Relaxed structures: amorphous Si45Y31Al24 oxide

A learned potential made each cell by melting and quenching, and DFT then relaxed it at 0 K.

A cell of the glass, with its volume free (Al9O62Si16Y11), relaxed in r2SCAN+rVV10:
98
Lattice="10.9288 0 0 0 10.9288 0 0 0 10.9288" pbc="T T T"
O 7.295 0.536 0.154
O 3.714 4.38 0.308
O 10.136 1.106 0.369
Si 7.015 3.811 0.387
Al 8.013 8.666 0.384
Si 1.874 8.917 0.468
Si 5.826 1.121 0.59
Si 0.25 5.003 0.586
O 8.278 6.973 0.598
Al 4.948 7.964 0.594
Y 1.153 1.706 0.825
O 3.5 9.062 0.823
O 5.955 2.696 0.936
Al 8.736 0.577 1.177
O 1.517 5.339 1.62
Al 3.259 5.166 1.741
O 9.983 5.235 1.699
Si 8.482 5.905 1.74
O 8.691 9.729 1.669
O 7.466 4.605 1.788
O 4.356 6.581 1.797
O 1.072 8.628 1.803
O 5.251 0.359 1.898
O 5.782 8.43 2.496
O 1.895 0.612 2.726
O 8.062 1.266 2.672
Y 3.637 10.24 2.909
O 0.552 2.766 3.003
O 8.185 6.615 3.175
Si 4.88 7.293 3.181
Y 6.987 10.313 3.234
O 3.399 4.57 3.399
Y 10.667 9.174 3.408
O 3.576 8.109 3.732
Si 0.953 1.414 3.826
Y 0.736 4.93 3.763
Y 7.867 3.089 3.859
O 10.618 6.948 3.973
O 5.337 6.198 4.237
O 10.66 0.453 4.294
O 5.844 3.636 4.342
O 9.44 4.648 4.387
Si 4.669 4.692 4.442
Si 9.202 6.26 4.414
O 8.633 9.583 4.512
O 5.162 10.312 4.535
O 1.538 9.229 4.72
O 1.82 1.797 5.14
Si 2.606 8.109 5.084
O 2.161 6.575 5.24
O 8.049 1.955 5.748
O 8.669 6.906 5.753
Al 8.222 8.552 5.806
O 1.22 4.287 5.866
O 4.045 4.728 5.989
O 6.499 8.422 6.181
Al 5.113 9.658 6.151
O 3.653 8.559 6.284
Si 1.397 2.736 6.426
Y 9.762 0.495 6.462
Al 2.419 5.398 6.54
O 0.008 2.25 7.056
O 6.017 5.954 7.239
O 8.869 9.46 7.177
Si 7.595 2.448 7.28
O 2.69 2.827 7.336
Al 5.247 4.422 7.336
O 5.99 2.837 7.379
O 5.233 10.85 7.408
Si 6.503 7.401 7.582
O 8.552 3.568 7.877
O 2.098 6.378 7.971
O 8.042 1.081 8.142
O 7.962 7.384 8.266
O 10.613 7.876 8.321
Y 3.867 1.397 8.363
O 5.55 8.414 8.408
O 10.847 0.039 8.469
Y 3.415 8.192 8.531
Si 9.166 8.479 8.475
O 2.601 10.273 8.466
O 4.232 4.524 8.723
Al 0.812 6.866 9.106
Y 6.669 10.425 9.108
Si 1.32 0.022 9.229
Y 9.809 2.495 9.319
O 1.854 1.521 9.632
O 8.718 9.29 9.804
O 5.028 0.83 10.134
Si 4.614 5.161 10.141
O 1.828 7.914 10.124
O 4.418 6.805 10.196
O 0.015 5.929 10.258
O 6.198 4.898 10.438
O 8.309 3.205 10.673
O 1.325 10.341 10.799
O 0.344 3.522 10.926
O 6.308 8.892 10.924

A cell of the glass, with its volume free (Al9O64Si17Y11), relaxed in r2SCAN+rVV10:
101
Lattice="11.0771 0 0 0 11.0771 0 0 0 11.0771" pbc="T T T"
O 8.117 7.263 0.027
O 9.003 2.443 0.228
O 11.055 7.629 0.234
Y 8.495 0.152 0.309
O 4.966 7.919 0.326
Si 1.469 8.181 0.366
O 2.469 6.888 0.606
Si 4.067 6.689 0.731
O 6.642 9.788 0.688
Si 9.905 3.65 0.817
O 4.154 0.051 0.962
Al 9.531 7.859 0.997
O 6.58 1.155 1.166
O 0.283 3.143 1.371
Y 6.926 3.283 1.448
O 9.401 9.577 1.36
Si 5.719 10.88 1.406
O 1.822 9.263 1.469
O 2.79 4.141 1.776
O 8.943 4.345 1.921
O 4.468 6.156 2.216
O 9.368 0.935 2.341
Si 1.274 3.786 2.451
O 9.838 7.129 2.61
Si 4.011 4.775 2.922
O 5.234 3.728 2.99
Y 3.003 10.137 2.955
Al 9.427 10.339 3.015
O 5.38 10.476 2.959
O 0.63 5.111 3.063
O 1.377 0.362 3.543
O 7.854 9.991 3.577
O 7.583 2.292 3.714
O 1.669 2.934 3.734
Si 9.126 1.731 3.778
Si 10.754 7.769 3.829
O 10.664 9.366 3.791
Y 9.548 5.165 3.862
O 1.234 7.385 4.023
O 3.713 1.289 4.112
O 10.044 3.023 4.169
Si 6.413 9.945 4.199
Si 2.156 1.534 4.348
O 3.211 5.092 4.257
Al 1.612 5.748 4.488
O 5.941 8.449 4.46
O 9.693 0.527 4.734
Y 5.635 2.073 4.791
O 9.953 7.139 5.094
O 2.481 9.577 5.051
Y 0.446 10.538 5.441
O 6.11 11.052 5.374
O 0.63 5.094 5.778
O 1.504 1.491 5.852
O 8.92 4.805 5.972
Al 5.746 7.648 5.975
O 4.013 7.568 6.085
Y 10.991 3.029 6.201
O 6.598 6.155 6.21
Si 3.004 8.764 6.355
O 6.696 3.564 6.58
Si 7.51 4.986 6.759
O 4.832 1.909 6.906
Y 10.262 6.329 7.096
O 6.491 8.803 7.102
O 1.627 8.272 7.178
O 9.435 1.836 7.256
O 3.622 9.923 7.346
O 8.521 10.366 7.366
O 0.069 10.872 7.654
Y 5.587 10.943 7.684
Si 5.715 2.927 7.807
Si 9.629 0.36 7.92
O 8.931 7.782 7.987
Si 7.871 8.964 7.971
O 10.78 3.939 8.275
O 8.113 5.128 8.31
O 5.04 4.193 8.496
O 6.702 1.982 8.691
O 3.466 6.631 8.672
Al 1.967 7.363 8.686
Y 2.048 10.606 8.812
O 0.614 6.234 8.895
Y 8.669 2.944 9.146
Al 4.821 5.778 9.165
O 4.274 0.271 9.418
O 7.238 9.434 9.412
O 9.366 0.66 9.481
Si 0.427 4.723 9.504
O 6.24 6.796 9.46
Al 7.658 5.893 9.949
O 1.841 8.688 9.888
O 1.772 4.128 10.102
O 2.052 0.8 10.515
O 10.26 4.652 10.626
Si 3.635 0.968 10.733
O 7.327 4.366 10.696
Al 6.557 8.298 10.67
O 4.33 5.309 10.884
O 4.104 2.491 11.023
Al 3.191 3.942 11.033

A cell of the glass, with its volume free (Al8O62Si16Y12), relaxed in r2SCAN+rVV10:
98
Lattice="10.8465 0 0 0 10.8465 0 0 0 10.8465" pbc="T T T"
O 3.059 1.553 0.022
Y 10.348 3.941 0.601
O 10.319 9.286 0.57
O 1.756 3.957 0.715
O 6.526 4.078 0.705
O 10.747 1.727 0.825
O 7.951 10.237 0.753
O 4.478 8.641 0.882
Si 4.995 4.549 0.991
O 9.746 6.324 0.969
Al 2.826 2.703 1.323
Si 8.293 7 1.273
O 4.831 5.984 1.692
Si 9.202 9.692 1.677
O 1.66 10.479 1.798
Y 2.96 7.473 1.895
O 4.334 3.424 1.968
O 7.567 6.057 2.32
O 8.67 8.255 2.32
O 2.446 1.896 2.803
O 9.882 3.967 2.751
Y 0.31 1.216 2.926
O 1.231 6.143 3.037
O 9.558 10.466 3.043
Al 2.867 10.62 3.076
O 4.551 0.353 3.368
Y 9.917 6.406 3.533
O 3.058 8.918 3.493
Y 5.84 6.168 3.672
O 3.622 6.496 3.924
Y 4.195 2.57 4.125
O 7.139 10.069 4.12
Si 9.406 3.601 4.245
Si 2.208 5.755 4.279
O 8.061 2.761 4.378
O 1.707 0.183 4.452
Al 8.661 9.192 4.492
Si 5.7 10.712 4.496
O 2.585 4.217 4.607
O 10.248 8.246 4.59
O 10.598 2.515 4.767
O 5.66 4.331 4.882
O 7.777 7.503 4.86
O 5.969 1.388 5.067
O 9.511 4.945 5.15
Y 3.554 8.267 5.511
O 4.949 9.815 5.578
O 1.654 6.393 5.696
O 5.392 7.067 5.725
Al 7.477 1.942 5.822
Si 1.984 0.71 5.944
O 2.932 2.007 6.021
Si 6.914 7.242 6.214
O 9.028 9.734 6.281
Si 10.512 2.282 6.411
Si 6.023 4.482 6.467
Y 0.154 8.232 6.602
O 0.529 0.957 6.66
O 7.215 5.649 6.715
O 2.433 10.155 6.677
O 8.977 2.204 6.824
Y 2.417 4.208 6.826
O 6.56 3.014 6.992
O 0.295 3.597 7.112
O 7.087 0.409 7.311
O 4.643 4.78 7.263
O 7.066 8.406 7.323
Si 7.895 9.829 7.443
O 2.371 8.072 7.628
Y 9.506 4.866 7.903
O 9.984 6.954 7.945
Al 6.205 1.674 8.237
Si 2.224 9.729 8.28
O 4.54 1.467 8.524
O 2.822 5.611 8.653
O 2.117 0.504 8.813
O 0.705 9.346 8.847
O 2.433 3.107 8.859
Al 4.732 5.392 8.973
O 8.493 9.72 8.988
O 6.412 4.914 9.125
Al 2.85 7.294 9.125
Si 3.154 1.702 9.253
O 4.66 7.21 9.403
O 3.416 9.336 9.411
O 0.35 5.079 9.62
O 6.936 2.267 9.659
O 6.064 9.545 9.795
O 8.729 4.137 9.915
Al 2.075 4.549 9.921
Y 10.699 7.411 10.039
Si 7.139 3.809 10.055
Si 4.739 8.71 10.185
Si 7.587 9.349 10.293
O 4.108 4.551 10.452
O 1.95 7.265 10.635
Y 0.914 0.064 10.743
O 7.806 7.746 10.733

A cell of the glass, with its volume free (Al9O64Si17Y11), relaxed in r2SCAN+rVV10:
101
Lattice="10.9701 0 0 0 10.9701 0 0 0 10.9701" pbc="T T T"
O 8.857 7.069 0.189
O 1.328 3.241 0.314
O 3.534 7.017 0.347
Al 3.042 3.534 0.372
Si 0.904 9.969 0.424
O 3.959 2.057 0.454
O 6.546 8.267 0.586
O 7.778 2.305 0.729
Al 4.683 5.73 0.657
O 1.035 8.337 0.666
O 2.333 10.601 0.705
O 8.958 4.627 1.416
O 10.671 10.546 1.368
Al 3.257 0.815 1.511
O 10.151 2.169 1.547
Si 0.77 2.663 1.708
Si 8.736 3.085 1.749
O 3.771 4.433 1.807
Al 9.007 6.316 1.781
Si 6.407 7.708 2.089
O 5.327 6.519 2.157
O 4.623 0.266 2.405
O 1.826 1.62 2.371
O 7.848 7.263 2.673
O 7.345 10.847 2.733
O 5.91 3.509 2.939
O 0.653 3.784 2.852
O 5.646 8.849 2.987
O 10.287 6.313 3.135
Si 5.834 10.49 3.107
Y 9.428 10.629 3.138
O 2.127 6.572 3.215
Si 4.386 4.037 3.306
O 8.379 2.857 3.352
Al 0.916 5.411 3.367
Y 3.979 7.317 3.972
Si 6.991 3.233 4.119
O 10.082 8.826 4.08
O 3.519 2.993 4.154
O 4.657 5.208 4.381
Si 9.973 7.291 4.447
O 3.192 9.404 4.458
O 0.237 0.268 4.596
Y 1.531 2.352 4.8
O 5.612 10.691 4.763
O 7.214 4.623 5.048
O 6.355 2.142 5.112
O 1.023 4.793 5.062
O 8.753 0.259 5.231
O 8.736 6.755 5.294
Y 1.207 9.348 5.357
Si 4.076 10.407 5.403
O 0.307 7.213 5.493
O 5.642 7.279 5.531
O 3.183 0.771 5.604
Al 5.689 5.57 5.835
Si 10.215 0.529 5.943
Al 7.216 0.799 5.931
Si 1.382 6.053 5.994
Si 8.318 5.4 6.104
O 2.829 6.683 6.073
O 10.716 2.015 6.253
Y 4.187 2.618 6.544
O 9.517 4.532 6.59
O 4.438 9.64 6.757
O 8.033 1.944 6.992
O 2.148 3.156 6.977
O 4.835 4.635 7.046
O 10.587 10.347 7.021
O 7.217 5.914 7.184
O 6.751 10.646 7.23
Y 6.245 8.305 7.329
O 2.002 9.474 7.354
O 1.033 5.694 7.582
Y 0.038 3.499 7.782
O 5.113 1.664 8.291
Y 3.439 5.714 8.271
O 4.456 7.533 8.313
Al 3.612 9.155 8.314
Al 0.576 9.526 8.401
Si 5.94 0.286 8.541
Si 8.099 2.214 8.529
O 10.78 7.931 8.526
Si 0.219 6.442 8.89
O 7.37 3.557 9.008
O 9.634 2.143 9.08
O 7.483 7.794 9.14
O 10.103 5.309 9.201
O 5.065 10.07 9.157
O 7.251 1.001 9.404
Y 7.885 5.619 9.492
O 2.443 8.794 9.614
O 1.5 6.367 9.918
O 0.296 10.443 9.901
O 3.869 4.519 10.185
Y 5.892 2.94 10.542
Si 7.882 8.322 10.62
Y 9.357 0.645 10.725
Si 2.215 7.651 10.724
O 8.512 9.754 10.69
O 6.225 5.115 10.926

A cell of the glass, with its volume free (Al9O62Si16Y11), relaxed in r2SCAN+rVV10:
98
Lattice="10.5894 0 0 0 10.5894 0 0 0 10.5894" pbc="T T T"
O 2.41 1.771 0.344
Y 3.48 10.257 0.314
O 5.176 6.057 0.432
O 7.93 4.158 0.524
Si 5.901 2.031 0.679
Al 5.268 7.731 0.681
O 10.392 1.69 0.8
O 5.302 0.604 1.077
Y 2.665 3.992 1.237
O 6.824 8.219 1.258
Y 1.474 7.878 1.388
O 9.335 7.535 1.581
O 3.949 8.376 1.742
Si 7.742 3.59 2.007
O 1.729 5.888 2.041
O 1.843 10.013 2.026
O 8.342 10.064 2.044
O 6.286 2.811 2.081
Si 8.094 8.468 2.203
Si 10.378 2.283 2.343
O 8.777 2.431 2.563
O 0.628 3.61 2.667
O 7.908 4.757 3.076
O 3.021 1.457 3.167
O 3.962 3.918 3.173
Si 1.828 0.435 3.295
O 0.273 1.084 3.315
Al 0.901 5.239 3.424
Si 3.886 8.076 3.403
O 4.433 6.62 3.631
O 2.221 8.036 3.692
O 7.905 8.12 3.746
Y 4.904 2.056 3.994
Y 8.634 0.021 4.201
O 10.304 6.236 4.219
O 4.653 9.22 4.197
Al 3.803 5.179 4.373
O 10.279 8.879 4.444
Si 7.796 4.457 4.669
O 6.442 0.477 4.797
O 2.061 5.142 4.775
Al 9.151 7.451 4.825
Si 1.277 8.8 4.845
O 1.843 10.316 4.764
O 6.773 3.264 4.995
O 7.315 5.927 5.149
O 9.265 4.126 5.359
Al 5.923 9.373 5.413
O 9.029 1.502 5.694
O 4.808 5.144 5.842
O 7.747 9.344 5.908
O 4.478 1.588 6.24
Si 6.054 6.073 6.212
O 1.482 8.068 6.244
Si 9.597 2.844 6.349
Y 0.648 5.784 6.346
O 5.735 7.669 6.274
O 9.358 7.037 6.541
O 0.61 2.987 6.598
Y 6.832 1.863 6.786
O 4.869 9.713 7.083
Si 3.973 0.474 7.278
O 2.345 0.403 7.435
Si 8.227 9.5 7.462
O 9.813 9.622 7.516
O 8.62 2.997 7.649
O 6.928 5.675 7.591
Al 1.626 2.068 7.69
Al 8.516 6.444 7.959
Al 5.554 8.268 8.087
O 7.456 0.178 8.152
O 5.671 3.305 8.225
O 1.819 6.479 8.165
O 7.419 8.222 8.169
O 2.921 3.069 8.343
O 10.031 5.259 8.31
Y 1 8.909 8.294
O 4.574 6.781 8.447
O 4.433 0.993 8.831
Si 4.367 2.664 8.897
O 0.452 1.774 8.97
Si 3.139 6.7 9.17
Al 0.847 5.523 9.493
Y 9.412 3.251 9.671
Y 6.312 5.039 9.672
O 8.279 6.459 9.783
O 2.764 8.124 9.919
O 5.337 8.916 9.85
O 2.706 5.457 10.108
O 9.095 9.033 10.073
O 1.289 10.208 10.096
O 0.246 7.126 10.155
Si 1.012 1.182 10.386
O 7.217 1.788 10.383
Y 7.257 10.141 10.389
O 4.757 3.034 10.527
O 0.561 4.147 10.506
Si 9.273 7.516 10.516

A cell of the glass, with its volume free (Al8O62Si16Y12), relaxed in r2SCAN+rVV10:
98
Lattice="10.849 0 0 0 10.849 0 0 0 10.849" pbc="T T T"
Al 9.686 6.988 0.037
Y 5.09 6.667 0.078
Si 8.574 0.728 0.211
O 8.866 5.364 0.24
O 8.176 8.047 0.402
O 6.241 4.695 0.744
Al 10.751 9.854 0.741
O 10.846 8.116 0.858
O 7.542 1.571 1.146
Si 2.733 10.529 1.183
O 3.483 9.095 1.378
O 9.372 10.734 1.365
O 1.24 10.395 1.705
O 3.698 0.765 1.919
O 6.089 7.361 1.868
O 5.301 2.733 2.011
O 10.498 3.504 1.951
Y 1.873 7.396 2.024
Si 7.624 7.997 1.954
O 2.566 3.3 2.068
Si 6.164 4.106 2.298
Si 3.781 2.309 2.429
O 7.16 9.458 2.567
Si 1.111 3.857 2.681
O 1.127 5.472 2.694
O 7.626 3.845 2.777
O 8.716 7.214 2.817
Y 5.014 8.953 3.113
Y 8.008 0.59 3.151
O 5.218 5.022 3.189
Al 9.247 3.588 3.304
O 3.746 7.117 3.654
O 1.127 7.96 3.867
O 3.896 2.114 4.071
O 1.02 3.075 4.08
O 9.162 2.051 4.164
Y 10.282 6.677 4.249
Si 4.293 5.722 4.35
O 5.888 0.307 4.36
O 3.52 10.197 4.447
O 9.659 4.656 4.623
Si 4.27 0.718 4.888
O 3.222 4.656 4.856
O 5.898 8.593 5.169
O 8.42 10.283 5.173
Al 2.311 3.216 5.25
Y 2.149 8.833 5.535
O 5.228 6.131 5.623
O 0.204 9.768 5.578
Al 6.735 10.067 5.568
O 2.341 1.511 5.81
O 9.13 7.865 5.831
Si 9.571 9.422 5.986
Y 9.97 2.861 6.076
O 4.649 0.912 6.444
Si 5.47 7.544 6.39
O 1.248 3.808 6.554
O 0.258 6.344 6.558
O 8.032 4.156 6.864
O 4.077 8.13 7.028
Si 1.9 0.952 7.262
Y 8.715 6.146 7.267
O 6.781 7.47 7.336
O 6.618 10.363 7.283
Si 0.803 5.083 7.421
O 2.252 10.217 7.395
O 0.333 1.238 7.551
O 8.753 1.68 7.601
Si 5.562 0.671 7.74
O 9.525 9.76 7.653
Al 7.643 2.946 8.005
O 6.118 2.121 8.199
O 10.328 4.53 8.246
O 2.761 1.772 8.369
O 1.998 5.507 8.466
Al 9.85 0.636 8.558
Al 10.619 8.766 8.755
O 1.367 8.012 8.99
Y 3.486 9.232 8.966
O 4.892 0.141 9.095
O 9.436 7.495 9.098
Y 7.286 8.732 9.168
O 6.814 6.083 9.561
O 7.635 3.497 9.73
Si 1.652 6.52 9.686
O 5.287 8.398 9.817
O 10.61 10.164 9.818
Si 2.645 1.858 9.974
O 7.625 10.799 10.004
O 9.576 1.614 10.134
O 1.324 2.596 10.437
Y 10.42 3.709 10.421
O 2.649 0.187 10.462
Y 5.892 1.769 10.467
Si 7.445 4.934 10.465
O 0.397 5.933 10.523
O 3.96 2.525 10.593
O 2.91 6.758 10.681
